Relaxed structures: P-421m BaTe3(001) on F-43m TiNiSn(100)

1 cell of BaTe3(001) on 4 of TiNiSn(100), with [100] along [01-1]; the film is strained by +4.6% and +4.6% in the plane and −2.6% along its normal. The learned potential PET-MAD placed the film on the substrate, for up to three pairs of terminations. DFT then relaxed up to 6 Å on each side of the interface, with the rest of the substrate held and the rest of the film rigid, and the same atoms of each slab alone.

The interface (10 Ba, 32 Ni, 32 Sn, 30 Te and 32 Ti atoms), relaxed in r2SCAN+rVV10:
136
Lattice="0 8.3341 0 -8.3341 0 0 0 0 60.48" pbc="T T F"
Ni -4.166 2.084 7.383
Ni -8.333 6.252 7.383
Sn -0.001 0.18 8.47
Sn -0.002 3.988 8.469
Sn -4.168 4.347 8.47
Sn -4.17 8.155 8.469
Ti -6.125 2.088 8.725
Ti -2.209 2.086 8.725
Ti -6.377 6.253 8.725
Ti -1.958 6.255 8.725
Ni -6.251 0 10.066
Ni -6.25 4.166 10.066
Ni -2.084 4.167 10.066
Ni -2.083 8.333 10.066
Ti 0 0.001 11.516
Ti -4.167 4.168 11.516
Ti 0 4.165 11.515
Ti -4.167 8.332 11.515
Sn -6.25 2.082 11.573
Sn -2.087 2.082 11.573
Sn -6.254 6.249 11.573
Sn -2.083 6.249 11.573
Ni -4.167 2.084 13.013
Ni 0 2.084 13.013
Ni -4.167 6.251 13.013
Ni 0 6.251 13.013
Sn -4.167 0 14.487
Sn 0 0 14.487
Ti -6.251 2.084 14.487
Ti -2.084 2.084 14.487
Sn -4.167 4.167 14.487
Sn 0 4.167 14.487
Ti -6.251 6.251 14.487
Ti -2.084 6.251 14.487
Ni -6.251 0 15.96
Ni -2.084 0 15.96
Ni -6.251 4.167 15.96
Ni -2.084 4.167 15.96
Ti -4.167 0 17.433
Ti 0 0 17.433
Sn -6.251 2.084 17.433
Sn -2.084 2.084 17.433
Ti -4.167 4.167 17.433
Ti 0 4.167 17.433
Sn -6.251 6.251 17.433
Sn -2.084 6.251 17.433
Ni -4.167 2.084 18.906
Ni 0 2.084 18.906
Ni -4.167 6.251 18.906
Ni 0 6.251 18.906
Sn -4.167 0 20.38
Sn 0 0 20.38
Ti -6.251 2.084 20.38
Ti -2.084 2.084 20.38
Sn -4.167 4.167 20.38
Sn 0 4.167 20.38
Ti -6.251 6.251 20.38
Ti -2.084 6.251 20.38
Ni -6.251 0 21.853
Ni -2.084 0 21.853
Ni -6.251 4.167 21.853
Ni -2.084 4.167 21.853
Ti -4.167 0 23.326
Ti 0 0 23.326
Sn -6.251 2.084 23.326
Sn -2.084 2.084 23.326
Ti -4.167 4.167 23.326
Ti 0 4.167 23.326
Sn -6.251 6.251 23.326
Sn -2.084 6.251 23.326
Ni -4.167 2.084 24.799
Ni 0 2.084 24.799
Ni -4.167 6.251 24.799
Ni 0 6.251 24.799
Sn -0.002 4.172 26.24
Sn -4.167 0.005 26.276
Ti -6.26 2.083 26.27
Ti -2.077 2.08 26.278
Sn -4.167 4.165 26.282
Ti -6.242 6.256 26.268
Ti -2.093 6.255 26.269
Sn -0.001 8.332 26.28
Ni -6.284 4.166 27.728
Ni -2.052 4.15 27.735
Ni -6.246 8.327 27.749
Ni -2.09 8.333 27.75
Ti -8.33 4.103 29.126
Ti -4.16 0.004 29.224
Sn -6.163 2.089 29.242
Ti -4.169 4.156 29.239
Sn -6.308 6.247 29.248
Sn -2.027 6.237 29.236
Ti -0.003 8.308 29.247
Sn -2.175 2.084 29.279
Ni -8.321 2.024 30.549
Ni -4.161 6.234 30.614
Te -4.202 0.046 31.902
Te -4.219 4.129 31.899
Te -8.225 8.291 31.916
Ba -6.181 1.994 33.933
Ba -2.242 6.335 33.874
Te -2.266 1.839 34.43
Te -0.558 3.635 35.793
Te -4.713 4.565 36.05
Te -7.981 7.805 36.047
Te -3.874 0.316 36.13
Te -6.349 6.185 37.668
Ba -6.345 2.017 38.183
Ba -2.18 6.185 38.184
Te -2.178 2.017 38.697
Te -3.814 0.382 40.336
Te -0.542 3.654 40.337
Te -4.712 4.55 40.345
Te -7.983 7.821 40.344
Te -6.349 6.185 41.98
Ba -6.345 2.017 42.495
Ba -2.18 6.185 42.496
Te -2.178 2.017 43.009
Te -3.814 0.382 44.648
Te -0.542 3.654 44.648
Te -4.712 4.55 44.657
Te -7.983 7.821 44.656
Te -6.349 6.185 46.292
Ba -6.345 2.017 46.807
Ba -2.18 6.185 46.808
Te -2.178 2.017 47.321
Te -3.87 0.34 48.893
Te -0.506 3.704 48.897
Te -4.645 4.493 49.009
Te -8.048 7.896 49.003
Te -6.331 6.209 50.448
Ba -6.363 2.052 51.192
Ba -2.184 6.234 51.192
Te -2.203 2.022 51.51
Te -3.804 0.435 53.165
Te -0.61 3.633 53.151

The strained slab of P-421m BaTe3(001) alone (10 Ba and 30 Te atoms), relaxed in r2SCAN+rVV10:
40
Lattice="0 8.3341 0 -8.3341 0 0 0 0 34.56" pbc="T T F"
Te -8.207 7.968 6.541
Te -3.929 0.148 6.617
Te -5.916 6.811 7.542
Ba -6.376 1.69 8.73
Ba -2.073 6.519 8.826
Te -2.418 1.933 9.231
Te -0.577 3.65 10.628
Te -4.765 4.579 10.798
Te -3.932 0.344 10.958
Te -8.037 7.885 11.008
Te -6.337 6.206 12.501
Ba -6.333 2.038 13.016
Ba -2.168 6.206 13.017
Te -2.166 2.038 13.53
Te -3.802 0.403 15.169
Te -0.53 3.675 15.169
Te -4.7 4.571 15.178
Te -7.971 7.842 15.177
Te -6.337 6.206 16.813
Ba -6.333 2.038 17.328
Ba -2.168 6.206 17.329
Te -2.166 2.038 17.842
Te -3.802 0.403 19.481
Te -0.53 3.675 19.481
Te -4.7 4.571 19.49
Te -7.971 7.842 19.489
Te -6.337 6.206 21.124
Ba -6.333 2.038 21.64
Ba -2.168 6.206 21.64
Te -2.166 2.038 22.154
Te -3.858 0.361 23.726
Te -0.494 3.725 23.73
Te -4.633 4.514 23.842
Te -8.037 7.917 23.835
Te -6.319 6.23 25.281
Ba -6.351 2.073 26.024
Ba -2.172 6.255 26.025
Te -2.191 2.042 26.343
Te -3.792 0.456 27.997
Te -0.598 3.654 27.983
